Relaxed surfaces of Sn3P4 (P-43m)

Miller indices refer to the conventional cell with roughly a = 5.5 Å. A slab's termination, or an adsorbate's site, needn't be the most stable one. Unless it was free, the lattice is the bulk crystal's, which may come from another functional.

A (311) slab (28 P and 21 Sn atoms), relaxed in r2SCAN with the first 22 atoms held:
49
Lattice="7.9487 0 0 3.9744 13.1815 0 0 0 26.72" pbc="T T F"
P 7.949 4.504 10.902
P 6.202 11.456 11.107
P 9.696 11.456 11.107
Sn 1.987 5.392 12.224
Sn 5.962 5.392 12.224
Sn 3.974 11.983 12.224
P 7.949 1.343 12.392
P 3.974 0.909 12.596
P 5.721 7.861 12.801
P 10.176 7.861 12.801
Sn 1.987 1.797 13.919
Sn 5.962 1.797 13.919
Sn 7.949 8.388 13.919
P 7.949 10.93 14.086
P 3.974 10.495 14.291
P 1.747 4.267 14.496
P 6.202 4.267 14.496
Sn 3.974 4.793 15.613
Sn 5.962 11.384 15.613
Sn 9.936 11.384 15.613
P 3.974 7.335 15.781
P 7.949 6.9 15.986
Sn 3.974 9.506 6.886
P 3.974 12.056 7.289
P 7.949 10.54 7.738
P 2.846 1.459 8.393
P 5.103 1.459 8.393
Sn 7.949 5.834 8.679
Sn 6.074 12.199 8.73
Sn 9.824 12.199 8.73
P 3.974 8.168 9.139
P 7.949 8.742 9.091
Sn 3.974 2.302 10.531
P 3.974 4.865 10.64
Sn 5.871 9.032 10.581
Sn 10.027 9.032 10.581
P 2.21 0.664 16.167
P 5.738 0.664 16.167
Sn 5.958 7.853 17.294
Sn 9.94 7.853 17.294
Sn 7.949 0.8 17.577
P 7.949 3.392 17.627
P 3.974 3.517 17.787
P 5.09 10.291 17.845
P 10.808 10.291 17.845
Sn 1.869 4.324 19.014
Sn 6.079 4.324 19.014
P 6.836 6.775 19.499
P 9.062 6.775 19.499
